Relaxed structures: P-6c2 BaTiSi3O9(0001) on I4/mmm Bi2O2Te(112)

2 cells of BaTiSi3O9(0001) on 2 of Bi2O2Te(112), with [1-210] along [11-1]; the film is strained by +4.7% and −2.0% in the plane and −0.9% along its normal. The learned potential PET-MAD placed the film on the substrate, for up to three pairs of terminations. DFT then relaxed up to 6 Å on each side of the interface, with the rest of the substrate held and the rest of the film rigid, and the same atoms of each slab alone.

The interface (8 Ba, 36 Bi, 108 O, 24 Si, 18 Te and 8 Ti atoms), relaxed in r2SCAN+rVV10:
202
Lattice="0 6.9438 0 -11.2562 0 0 0 0 56" pbc="T T F"
Bi -8.443 0.49 6.837
Bi -2.815 0.49 6.837
Te -5.634 2.127 7.094
Te -0.006 2.127 7.094
O -9.773 5.734 7.272
O -7.115 5.734 7.271
O -4.145 5.734 7.272
O -1.487 5.734 7.271
Bi -8.445 4.105 7.968
Bi -2.817 4.105 7.968
Bi -5.63 6.269 8.8
Bi -0.002 6.269 8.8
Te -8.444 1.046 9.722
Te -2.816 1.046 9.722
O -9.83 4.499 9.735
O -7.058 4.499 9.734
O -4.202 4.499 9.735
O -1.43 4.499 9.734
Bi -5.629 2.866 10.462
Bi -0.001 2.866 10.462
Bi -8.442 5.064 11.508
Bi -2.814 5.064 11.508
O -9.849 3.371 12.296
O -7.035 3.371 12.296
O -4.221 3.371 12.296
O -1.407 3.371 12.296
Te -5.628 6.842 12.296
Te 0 6.842 12.296
Bi -8.442 1.677 13.084
Bi -2.814 1.677 13.084
Bi -5.628 3.924 14.08
Bi 0 3.924 14.08
O -9.849 2.23 14.868
O -7.035 2.23 14.868
O -4.221 2.23 14.868
O -1.407 2.23 14.868
Te -8.442 5.702 14.868
Te -2.814 5.702 14.868
Bi -5.628 0.536 15.657
Bi 0 0.536 15.657
Bi -8.442 2.784 16.653
Bi -2.814 2.784 16.653
O -9.849 1.09 17.441
O -7.035 1.09 17.441
O -4.221 1.09 17.441
O -1.407 1.09 17.441
Te -5.628 4.562 17.441
Te 0 4.562 17.441
Bi -8.442 6.34 18.229
Bi -2.814 6.34 18.229
Bi -5.628 1.643 19.225
Bi 0 1.643 19.225
Te -8.442 3.421 20.014
Te -2.814 3.421 20.014
O -9.849 6.893 20.014
O -7.035 6.893 20.014
O -4.221 6.893 20.014
O -1.407 6.893 20.014
Bi -5.628 5.199 20.802
Bi 0 5.199 20.802
Bi -8.442 0.503 21.798
Bi -2.814 0.503 21.798
Te -5.628 2.281 22.586
Te 0 2.281 22.586
O -9.849 5.753 22.586
O -7.035 5.753 22.586
O -4.221 5.753 22.586
O -1.407 5.753 22.586
Bi -8.437 4.042 23.381
Bi -2.821 4.129 23.594
Bi -11.231 6.328 24.298
Bi -5.664 6.312 24.311
Te -8.452 1.075 25.004
O -9.858 4.647 25.11
O -7.031 4.654 25.107
O -1.353 4.703 25.238
Te -2.796 1.096 25.289
O -4.272 4.7 25.267
Bi -5.627 3.058 26.049
Bi -0.028 3.081 26.006
Bi -8.476 5.135 26.937
Bi -2.842 5.094 27.513
O -9.837 3.529 27.587
O -7.11 3.53 27.552
O -1.467 3.405 27.745
O -4.161 3.392 27.783
Bi -8.473 1.843 28.078
Bi -2.792 1.756 28.159
Te -5.96 6.88 28.292
Te -10.912 6.792 28.65
O -2.962 5.91 29.62
O -8.269 2.41 30.082
O -2.442 3.083 30.448
O -5.102 1.821 30.647
Si -6.012 0.437 30.819
O -10.903 2.681 30.784
O -9.155 4.687 31.029
Si -10.305 5.856 30.975
Si -9.316 3.031 31.103
O -0.482 5.077 31.147
Si -3.371 6.24 31.116
Si -0.984 3.522 31.224
Si -3.669 2.285 31.319
O -5.005 6.19 31.36
O -2.925 0.848 31.573
O -7.213 0.359 31.892
O -10.008 6.921 32.152
O -2.711 5.418 32.312
O -4.183 3.205 32.511
O -8.786 2.576 32.57
O -1.344 3.111 32.723
Ba -6.65 4.328 33.155
Ti -8.53 0.808 33.364
Ba -1.017 0.559 33.578
Ti -2.825 4.081 33.608
O -7.152 1.465 34.495
O -8.473 5.962 34.483
O -9.876 1.434 34.599
O -2.741 2.438 34.604
O -4.271 4.955 34.569
O -1.565 5.065 34.61
O -3.271 0.237 35.888
Si -6.355 1.164 35.888
Si -3.479 1.902 35.889
O -5.081 2.199 35.887
Si -9.947 2.409 35.889
O -0.182 3.095 35.887
O -8.899 3.709 35.888
Si -0.727 4.636 35.888
Si -9.107 5.374 35.889
O -10.709 5.671 35.887
Si -4.319 5.881 35.889
O -5.81 6.567 35.887
O -9.886 1.481 37.213
O -7.159 1.523 37.23
O -2.794 2.471 37.226
O -4.258 4.953 37.213
O -1.531 4.995 37.23
O -8.422 5.943 37.226
Ti -8.491 0.653 38.313
Ba -1.026 0.653 38.312
Ba -6.654 4.125 38.312
Ti -2.863 4.125 38.313
O -8.417 2.309 39.399
O -4.256 3.292 39.412
O -1.54 3.254 39.4
O -2.789 5.781 39.399
O -7.168 6.726 39.4
O -9.885 6.764 39.412
Si -6.357 0.14 40.737
O -3.256 1.07 40.737
O -5.805 1.677 40.736
Si -4.312 2.364 40.736
O -10.706 2.586 40.733
Si -9.102 2.879 40.736
Si -0.729 3.612 40.737
O -8.884 4.542 40.737
O -0.176 5.149 40.736
Si -9.94 5.836 40.736
O -5.078 6.058 40.733
Si -3.474 6.351 40.736
O -8.418 2.306 42.071
O -4.256 3.291 42.061
O -1.535 3.253 42.077
O -2.79 5.778 42.071
O -7.163 6.725 42.077
O -9.884 6.762 42.061
Ti -8.492 0.653 43.16
Ba -1.027 0.655 43.164
Ba -6.655 4.127 43.164
Ti -2.864 4.125 43.16
O -10.009 1.498 44.081
O -4.355 4.987 44.147
O -2.764 2.521 44.276
O -8.412 6.029 44.282
O -7.306 1.574 44.391
O -1.628 4.957 44.415
O -8.908 3.704 45.258
O -3.288 0.223 45.38
Si -9.875 2.378 45.43
Si -4.405 5.956 45.421
Si -3.508 1.853 45.523
O -5.083 2.231 45.502
Si -9.091 5.316 45.541
O -0.138 3.052 45.645
O -10.704 5.653 45.602
O -5.858 6.658 45.572
Si -6.414 1.266 45.703
Si -0.69 4.582 45.666
O -9.627 1.445 46.684
O -4.26 5.046 46.758
O -2.855 2.282 46.95
O -8.416 5.643 46.956
O -7.015 1.608 47.147
O -1.359 4.89 47.137
Ti -2.983 4.034 47.638
Ba -0.423 0.558 47.78
Ti -8.261 0.283 48.083
Ba -6.432 4.305 48.262
O -9.697 0.397 49.093
O -7.043 6.449 49.066
O -3.584 4.006 49.182

The strained slab of P-6c2 BaTiSi3O9(0001) alone (8 Ba, 72 O, 24 Si and 8 Ti atoms), relaxed in r2SCAN+rVV10:
112
Lattice="0 6.9438 0 -11.2562 0 0 0 0 33.6" pbc="T T F"
O -3.079 5.848 6.994
O -7.938 1.473 7.678
O -2.457 2.83 7.688
O -5.391 2.05 7.999
O -10.864 2.177 8.004
O -0.324 4.653 8.064
O -8.994 4.009 8.188
O -5.453 6.436 8.235
Si -3.698 6.297 8.314
Si -6.457 0.837 8.374
Si -9.215 2.316 8.36
Si -0.984 3.14 8.357
Si -3.815 2.299 8.542
Si -10.141 5.063 8.602
O -3.312 0.836 9.008
O -9.9 6.307 9.486
O -3.091 5.488 9.677
O -7.08 0.358 9.804
O -4.162 3.219 9.812
O -9.035 2.157 9.931
O -1.29 3.116 9.941
Ba -6.356 4.684 10.404
Ba -1.217 0.568 10.877
Ti -2.812 4.117 10.886
Ti -8.501 0.717 11.05
O -2.788 2.459 12.014
O -4.247 4.968 12.015
O -1.521 5.017 11.985
O -8.441 5.937 11.957
O -9.954 1.375 12.104
O -7.251 1.567 12.063
O -3.277 0.241 13.342
Si -6.361 1.168 13.342
Si -3.485 1.907 13.344
O -5.087 2.204 13.342
Si -9.952 2.414 13.343
O -0.188 3.099 13.342
O -8.905 3.713 13.342
Si -0.733 4.64 13.342
Si -9.113 5.378 13.344
O -10.715 5.676 13.342
Si -4.324 5.886 13.343
O -5.816 6.571 13.342
O -9.892 1.486 14.668
O -7.165 1.527 14.684
O -2.799 2.476 14.68
O -4.263 4.958 14.668
O -1.537 4.999 14.684
O -8.427 5.948 14.68
Ti -8.496 0.657 15.767
Ba -1.032 0.658 15.767
Ba -6.66 4.13 15.767
Ti -2.868 4.129 15.767
O -8.422 2.313 16.853
O -4.262 3.296 16.867
O -1.545 3.258 16.854
O -2.794 5.785 16.853
O -7.173 6.73 16.854
O -9.89 6.768 16.867
Si -6.362 0.144 18.192
O -3.262 1.075 18.192
O -5.81 1.681 18.19
Si -4.317 2.368 18.19
O -10.711 2.59 18.188
Si -9.108 2.884 18.19
Si -0.734 3.616 18.192
O -8.89 4.547 18.192
O -0.182 5.153 18.19
Si -9.945 5.84 18.19
O -5.083 6.062 18.188
Si -3.48 6.356 18.19
O -8.424 2.311 19.526
O -4.262 3.295 19.515
O -1.541 3.257 19.531
O -2.796 5.782 19.526
O -7.169 6.729 19.531
O -9.89 6.767 19.515
Ti -8.497 0.657 20.615
Ba -1.033 0.659 20.618
Ba -6.661 4.131 20.618
Ti -2.869 4.129 20.615
O -10.015 1.503 21.535
O -4.361 4.991 21.601
O -2.77 2.526 21.73
O -8.418 6.034 21.736
O -7.311 1.579 21.846
O -1.633 4.961 21.869
O -8.914 3.709 22.712
O -3.294 0.228 22.834
Si -9.88 2.383 22.884
Si -4.41 5.961 22.876
Si -3.513 1.858 22.977
O -5.089 2.236 22.957
Si -9.097 5.32 22.995
O -5.864 6.663 23.027
O -0.144 3.056 23.099
Si -0.695 4.587 23.121
O -10.71 5.658 23.057
Si -6.42 1.27 23.158
O -9.633 1.449 24.138
O -4.266 5.051 24.212
O -2.86 2.287 24.404
O -8.422 5.647 24.41
O -7.021 1.613 24.601
O -1.365 4.895 24.591
Ti -2.988 4.039 25.093
Ba -0.428 0.562 25.234
Ti -8.267 0.288 25.538
Ba -6.438 4.309 25.716
O -9.703 0.401 26.548
O -7.048 6.454 26.52
O -3.59 4.011 26.637

The interface (8 Ba, 36 Bi, 108 O, 24 Si, 18 Te and 8 Ti atoms), relaxed in r2SCAN+rVV10:
202
Lattice="0 6.9438 0 -11.2562 0 0 0 0 56" pbc="T T F"
Bi -8.443 0.49 6.623
Bi -2.815 0.49 6.623
Te -5.634 2.127 6.88
Te -0.006 2.127 6.88
O -9.773 5.734 7.057
O -7.115 5.734 7.057
O -4.145 5.734 7.057
O -1.487 5.734 7.057
Bi -8.445 4.105 7.754
Bi -2.817 4.105 7.754
Bi -5.63 6.269 8.586
Bi -0.002 6.269 8.586
Te -8.444 1.046 9.508
Te -2.816 1.046 9.508
O -9.83 4.499 9.521
O -7.058 4.499 9.519
O -4.202 4.499 9.521
O -1.43 4.499 9.519
Bi -5.629 2.866 10.248
Bi -0.001 2.866 10.248
Bi -8.442 5.064 11.293
Bi -2.814 5.064 11.293
O -9.849 3.371 12.081
O -7.035 3.371 12.081
O -4.221 3.371 12.081
O -1.407 3.371 12.081
Te -5.628 6.842 12.081
Te 0 6.842 12.081
Bi -8.442 1.677 12.87
Bi -2.814 1.677 12.87
Bi -5.628 3.924 13.866
Bi 0 3.924 13.866
O -9.849 2.23 14.654
O -7.035 2.23 14.654
O -4.221 2.23 14.654
O -1.407 2.23 14.654
Te -8.442 5.702 14.654
Te -2.814 5.702 14.654
Bi -5.628 0.536 15.442
Bi 0 0.536 15.442
Bi -8.442 2.784 16.438
Bi -2.814 2.784 16.438
O -9.849 1.09 17.227
O -7.035 1.09 17.227
O -4.221 1.09 17.227
O -1.407 1.09 17.227
Te -5.628 4.562 17.227
Te 0 4.562 17.227
Bi -8.442 6.34 18.015
Bi -2.814 6.34 18.015
Bi -5.628 1.643 19.011
Bi 0 1.643 19.011
Te -8.442 3.421 19.799
Te -2.814 3.421 19.799
O -9.849 6.893 19.799
O -7.035 6.893 19.799
O -4.221 6.893 19.799
O -1.407 6.893 19.799
Bi -5.628 5.199 20.588
Bi 0 5.199 20.588
Bi -8.442 0.503 21.584
Bi -2.814 0.503 21.584
Te -5.628 2.281 22.372
Te 0 2.281 22.372
O -9.849 5.753 22.372
O -7.035 5.753 22.372
O -4.221 5.753 22.372
O -1.407 5.753 22.372
Bi -2.78 4.074 23.116
Bi -8.471 4.106 23.2
Bi -5.603 6.278 24.136
Bi -0.018 6.334 24.248
Te -2.797 1.089 24.825
O -4.214 4.639 24.902
O -1.442 4.635 24.942
Te -8.448 1.146 24.983
O -9.834 4.61 24.985
O -7.009 4.619 24.969
Bi -5.578 2.898 25.807
Bi -0.01 3.008 25.828
Bi -2.868 5.163 26.648
Bi -8.338 5.003 26.841
O -4.108 3.464 27.325
O -7.079 3.301 27.412
O -9.803 3.391 27.512
O -1.433 3.609 27.497
Te -11.199 6.875 27.466
Bi -8.441 1.63 27.85
Te -5.659 6.933 27.827
Bi -2.743 1.887 28.033
O -8.393 4.999 29.594
O -1.04 1.98 29.745
Ba -11.128 4.23 29.696
O -3.578 2.26 30.008
Ba -5.692 1.627 30.977
Ti -2.111 1.841 31.127
Ti -7.928 5.069 31.215
O -6.371 4.219 31.86
O -7.823 6.812 31.924
O -3.487 0.638 32.024
O -1.906 3.493 31.992
O -9.222 4.014 32.018
O -0.854 0.724 32.087
O -4.29 3.526 33.211
Si -5.593 4.521 33.278
O -5.097 6.068 33.321
Si -8.401 0.346 33.376
Si -0.033 0.973 33.408
O -8.16 1.986 33.446
Si -9.28 3.212 33.439
Si -2.685 3.884 33.351
Si -3.593 6.76 33.393
O -9.973 6.935 33.44
O -10.725 2.508 33.527
O -2.556 5.499 33.597
O -2.054 3.156 34.632
O -6.447 4.133 34.582
O -7.632 6.641 34.619
O -3.599 0.787 34.683
O -9.165 4.241 34.666
O -0.828 0.612 34.754
Ba -5.929 1.563 35.758
Ti -2.137 1.563 35.758
Ti -7.765 5.035 35.758
Ba -0.301 5.035 35.758
O -0.814 2.434 36.845
O -7.691 3.379 36.844
O -6.442 5.906 36.845
O -2.063 6.851 36.844
O -3.531 2.396 36.858
O -9.159 5.868 36.858
O -10.707 0.539 38.181
O -8.159 1.146 38.183
Si -0.003 2.076 38.183
Si -8.377 2.808 38.181
O -9.98 3.102 38.179
Si -3.586 3.324 38.181
O -5.079 4.011 38.181
O -2.531 4.617 38.183
Si -5.631 5.548 38.183
Si -2.748 6.28 38.181
O -4.352 6.574 38.179
Si -9.214 6.796 38.181
O -3.531 2.397 39.506
O -0.81 2.435 39.522
O -7.693 3.382 39.517
O -9.159 5.869 39.506
O -6.438 5.907 39.522
O -2.065 6.854 39.517
Ba -5.93 1.562 40.609
Ti -2.138 1.563 40.606
Ti -7.766 5.035 40.606
Ba -0.302 5.033 40.609
O -3.533 0.738 41.707
O -0.808 0.69 41.69
O -2.067 3.215 41.694
O -9.161 4.21 41.707
O -6.436 4.162 41.69
O -7.696 6.687 41.694
O -9.984 0.017 43.028
Si -8.382 0.314 43.03
Si -0.002 1.052 43.028
O -8.174 1.979 43.028
O -10.713 2.593 43.028
Si -9.221 3.279 43.029
O -4.356 3.489 43.028
Si -2.754 3.786 43.03
Si -5.63 4.524 43.028
O -2.546 5.451 43.028
O -5.085 6.065 43.028
Si -3.593 6.75 43.029
O -0.889 0.637 44.308
O -3.592 0.849 44.262
O -2.088 3.223 44.42
O -9.139 4.189 44.366
O -6.416 4.151 44.39
O -7.683 6.7 44.356
Ti -2.125 1.497 45.315
Ba -6.082 1.633 45.434
Ti -7.709 5.05 45.491
Ba -0.007 4.514 45.938
O -6.18 6.083 46.439
O -2.708 0.119 46.47
O -9.086 5.948 46.543
O -0.716 1.892 46.556
O -7.959 3.723 46.751
O -3.579 2.935 46.931
O -8.234 1.409 47.328
Si -3.822 4.173 47.813
Si -8.74 6.892 47.799
Si -0.111 1.425 47.995
Si -5.906 6.085 48.029
Si -2.887 6.916 48.042
Si -8.599 2.872 48.055
O -10.357 2.768 48.152
O -2.671 5.228 48.234
O -4.535 0.116 48.39
O -10.314 0.204 48.355
O -5.251 4.583 48.386
O -1.597 0.811 48.707
O -7.397 6.365 48.674
O -7.977 3.239 49.411

The strained slab of P-6c2 BaTiSi3O9(0001) alone (8 Ba, 72 O, 24 Si and 8 Ti atoms), relaxed in r2SCAN+rVV10:
112
Lattice="0 6.9438 0 -11.2562 0 0 0 0 33.6" pbc="T T F"
O -3.288 1.809 7.05
O -8.454 5.138 6.962
O -0.627 2.667 7.092
Ba -0.035 4.861 7.817
Ti -1.86 1.915 8.064
Ba -5.295 1.627 8.311
Ti -7.858 5.101 8.51
O -0.632 0.579 9.016
O -6.24 4.223 9.013
O -2.013 3.505 9.189
O -7.713 6.851 9.205
O -9.159 4.109 9.386
O -3.253 0.76 9.468
Si -0.025 0.92 10.454
O -4.31 3.48 10.531
Si -5.56 4.539 10.475
O -5.014 6.072 10.495
Si -8.372 0.346 10.625
O -10.735 2.473 10.59
Si -2.698 3.826 10.599
O -9.948 6.904 10.641
Si -9.286 3.188 10.719
Si -3.502 6.759 10.711
O -8.165 1.979 10.755
O -2.526 5.438 10.884
O -6.493 4.175 11.734
O -0.914 0.611 11.766
O -2.031 3.108 11.863
O -7.641 6.625 11.882
O -9.224 4.153 11.998
O -3.624 0.688 12.068
Ba -5.899 1.537 12.984
Ti -2.107 1.538 12.985
Ti -7.735 5.009 12.985
Ba -0.271 5.009 12.984
O -3.501 2.37 14.084
O -0.784 2.408 14.071
O -7.661 3.353 14.07
O -9.129 5.842 14.084
O -6.412 5.88 14.071
O -2.033 6.825 14.07
O -10.677 0.513 15.407
O -8.129 1.12 15.409
Si -11.229 2.05 15.409
Si -8.346 2.783 15.407
O -9.95 3.076 15.405
Si -3.556 3.298 15.408
O -5.049 3.985 15.407
O -2.501 4.592 15.409
Si -5.601 5.522 15.409
Si -2.718 6.255 15.407
O -4.322 6.548 15.405
Si -9.184 6.77 15.408
O -3.501 2.372 16.733
O -0.779 2.409 16.749
O -7.663 3.356 16.743
O -9.129 5.843 16.733
O -6.408 5.881 16.749
O -2.034 6.828 16.743
Ba -5.9 1.536 17.835
Ti -2.108 1.538 17.832
Ti -7.736 5.009 17.832
Ba -0.272 5.008 17.835
O -3.503 0.712 18.933
O -0.778 0.664 18.916
O -2.037 3.189 18.92
O -6.406 4.136 18.916
O -9.131 4.184 18.933
O -7.665 6.661 18.92
Si -8.352 0.288 20.256
Si -11.228 1.026 20.255
O -8.143 1.953 20.255
O -10.683 2.567 20.254
Si -9.191 3.253 20.255
O -4.325 3.463 20.254
Si -2.724 3.76 20.256
Si -5.6 4.498 20.255
O -2.515 5.425 20.255
O -5.055 6.039 20.254
Si -3.563 6.724 20.255
O -9.954 6.935 20.254
O -0.859 0.611 21.534
O -3.562 0.823 21.488
O -2.058 3.197 21.646
O -6.386 4.125 21.617
O -9.109 4.164 21.592
O -7.653 6.674 21.582
Ti -2.095 1.471 22.541
Ba -6.051 1.607 22.66
Ti -7.678 5.024 22.717
Ba -11.233 4.488 23.164
O -2.677 0.093 23.697
O -6.149 6.057 23.665
O -0.686 1.867 23.782
O -9.056 5.922 23.769
O -7.929 3.697 23.977
O -3.549 2.909 24.157
O -8.204 1.383 24.555
Si -3.792 4.147 25.039
Si -8.71 6.866 25.026
Si -0.081 1.399 25.221
Si -8.568 2.846 25.282
Si -5.875 6.059 25.255
Si -2.857 6.89 25.268
O -10.326 2.743 25.378
O -2.641 5.202 25.46
O -4.505 0.09 25.616
O -10.284 0.178 25.581
O -5.221 4.557 25.613
O -1.567 0.785 25.934
O -7.367 6.339 25.9
O -7.947 3.213 26.638
